Relaxed surfaces of Cu3I2Se (Imm2)

Miller indices refer to the conventional cell with roughly a = 4.1 Å, b = 12.5 Å, c = 5.9 Å. A slab's termination, or an adsorbate's site, needn't be the most stable one. Unless it was free, the lattice is the bulk crystal's, which may come from another functional.

A (010) slab (6 Cu, 4 I and 2 Se atoms), relaxed in RPBE:
12
Lattice="4.1834 0 0 0 6.041 0 0 0 24.9069" pbc="T T F"
I 0 1.383 7.004
Cu 2.092 2.656 7.846
Cu 0 5.708 9.115
Se 2.092 4.491 9.272
Cu 2.092 3.079 11.176
I 0 1.403 11.37
I 2.092 4.423 13.537
Cu 0 0.059 13.731
Se 0 1.47 15.635
Cu 2.092 2.688 15.792
Cu 0 5.677 17.061
I 2.092 4.404 17.903

A (010) slab with O added as an adsorbate (12 Cu, 8 I, 1 O and 4 Se atoms), relaxed in RPBE with the first 12 atoms held:
25
Lattice="4.1834 6.041 0 -4.1834 6.041 0 0 0 24.9069" pbc="T T F"
I 0 1.383 5.754
I 0 7.424 5.754
Cu -2.092 8.697 6.596
Cu 2.092 8.697 6.596
Cu 0 5.708 7.865
Cu 0 11.749 7.865
Se -2.092 4.491 8.022
Se 2.092 4.491 8.022
Cu -2.092 3.079 9.926
Cu 2.092 3.079 9.926
I 0 1.403 10.12
I 0 7.444 10.12
I 2.065 4.385 12.245
Cu 4.125 5.987 12.34
I -2.116 4.352 12.386
Cu -0.012 6.044 12.434
Se -0.367 1.019 14.47
Se 0.09 7.186 14.537
Cu 1.963 8.635 14.659
O 0.767 2.345 14.772
Cu -1.609 8.536 15.352
Cu 0.097 5.457 16.086
Cu -0.062 11.395 16.061
I -2.061 4.194 16.82
I 2.12 4.315 17.301

A (010) slab (12 Cu, 8 I and 4 Se atoms), relaxed in RPBE with the first 12 atoms held:
24
Lattice="4.1834 6.041 0 -4.1834 6.041 0 0 0 24.9069" pbc="T T F"
I 0 1.383 5.754
I 0 7.424 5.754
Cu -2.092 8.697 6.596
Cu 2.092 8.697 6.596
Cu 0 5.708 7.865
Cu 0 11.749 7.865
Se -2.092 4.491 8.022
Se 2.092 4.491 8.022
Cu -2.092 3.079 9.926
Cu 2.092 3.079 9.926
I 0 1.403 10.12
I 0 7.444 10.12
I -2.092 4.438 12.289
I 2.092 4.438 12.286
Cu 0.017 0.119 12.499
Cu -0.017 6.16 12.499
Cu -2.092 8.445 13.985
Se -0.042 1.489 14.429
Se 0.042 7.53 14.429
Cu 2.092 8.855 14.481
Cu 0.063 5.912 16.136
Cu -0.063 11.953 16.136
I -2.092 4.553 16.588
I 2.092 5.278 17.524

A (010) slab with O2H added as an adsorbate (12 Cu, 1 H, 8 I, 2 O and 4 Se atoms), relaxed in RPBE with the first 12 atoms held:
27
Lattice="4.1834 6.041 0 -4.1834 6.041 0 0 0 24.9069" pbc="T T F"
I 0 1.383 5.754
I 0 7.424 5.754
Cu -2.092 8.697 6.596
Cu 2.092 8.697 6.596
Cu 0 5.708 7.865
Cu 0 11.749 7.865
Se -2.092 4.491 8.022
Se 2.092 4.491 8.022
Cu -2.092 3.079 9.926
Cu 2.092 3.079 9.926
I 0 1.403 10.12
I 0 7.444 10.12
I -2.086 4.417 12.281
I 2.088 4.431 12.268
Cu 0.008 0.059 12.469
Cu -0.005 6.113 12.475
Se 0.003 1.467 14.373
Se -0.009 7.55 14.356
Cu -2.117 8.741 14.469
Cu 2.111 8.725 14.503
Cu -0.055 5.687 15.749
Cu -4.125 6.123 16.326
I 2.099 4.46 16.498
I -2.111 4.378 16.573
O -0.041 1.365 17.733
H 1.377 2.392 18.418
O -3.035 7.479 18.498

A (010) slab (12 Cu, 8 I and 4 Se atoms), relaxed in RPBE with the first 12 atoms held:
24
Lattice="4.1834 6.041 0 -4.1834 6.041 0 0 0 24.9069" pbc="T T F"
I 0 1.383 5.754
I 0 7.424 5.754
Cu -2.092 8.697 6.596
Cu 2.092 8.697 6.596
Cu 0 5.708 7.865
Cu 0 11.749 7.865
Se -2.092 4.491 8.022
Se 2.092 4.491 8.022
Cu -2.092 3.079 9.926
Cu 2.092 3.079 9.926
I 0 1.403 10.12
I 0 7.444 10.12
I -2.089 4.43 12.289
I 2.099 4.429 12.29
Cu 0.004 0.079 12.487
Cu 0.006 6.111 12.485
Se 0.008 1.477 14.399
Se 0.008 7.515 14.395
Cu -2.084 8.739 14.543
Cu 2.098 8.739 14.536
Cu 0.015 5.68 15.822
Cu 0.011 11.732 15.834
I -2.08 4.408 16.659
I 2.105 4.406 16.664
